La4Cu8As5P (C2)

La4Cu8As5P was built from La2Pd4P3 (I-4m2; itself a constructed crystal) by replacing Pd by Cu, then replacing 83.3% of the P by As in an ordered pattern.

How was it computed?
We optimised the atoms and lattice with plane-wave r2SCAN in our DFT code, keeping the symmetry. We then ran the hybrid HSE06 (our DFT code) on the result. For comparison we relaxed it with PBEsol (our DFT code).

Computing times, on virtual CPUs of a shared Intel Xeon server
Method | k-points | One run
r2SCAN (our DFT code) | 5×5×5 | 3.3 min on 4 CPUs
r2SCAN (VASP) | 5×5×5 | not given
PBEsol (our DFT code) | 5×5×5 | 3.3 min on 2 CPUs
HSE06 (our DFT code) | 5×5×5 | 3.9 min on 16 CPUs
One run is the wall time to compute the 18-atom cell from scratch, at fixed geometry with those k-points, plus any analysis of its bands, orbitals and charges, which differs between methods.

The formation energy's elemental references include orthorhombic P. HSE06 tends to make a metal's bands too wide and its moments too large, so a GGA is often nearer to measurement. The density of states is a broadened average over interpolated bands, and can be 20% or more from the value at the Fermi level itself.

Where are the atoms?
The crystal is monoclinic (C2). Its primitive cell in fractional coordinates:
a, b, c = 5.861, 5.889, 10.556 Å; α, β, γ = 89.93°, 73.88°, 89.75°
As 0.5009 0.2523 0.5016
As 0.9976 0.7477 0.5016
As 0.4173 0 0.1654
As 0.9229 0.5 0.1543
As 0.5768 0 0.8464
P 0.082 0.5 0.8359
Cu 0.2986 0 0.4027
Cu 0.8041 0.5 0.3917
Cu 0.1943 0.5 0.6115
Cu 0.6962 0 0.6075
Cu 0.6999 0.2791 0.0071
Cu 0.293 0.7209 0.0071
Cu 0.2764 0.2996 0.9822
Cu 0.7413 0.7004 0.9822
La 0.1276 0 0.7448
La 0.6323 0.5 0.7354
La 0.3682 0.5 0.2637
La 0.8706 0 0.2588

What is known of its stability?
At 0 K, the machine-learned potential PET-OMat-S finds no imaginary vibration in a supercell of 72 atoms.

What does the calculation predict?
Formation energy (eV/atom): r2SCAN gives −0.694, PBEsol gives −0.612
Volume per atom (Å³): r2SCAN gives 19.45, PBEsol gives 18.51
Density of states within 0.4 eV of E_F (states/eV per atom): r2SCAN gives 0.42, HSE06 gives 0.33, PBEsol gives 0.48

It has no band gap in r2SCAN. It has none in HSE06 either.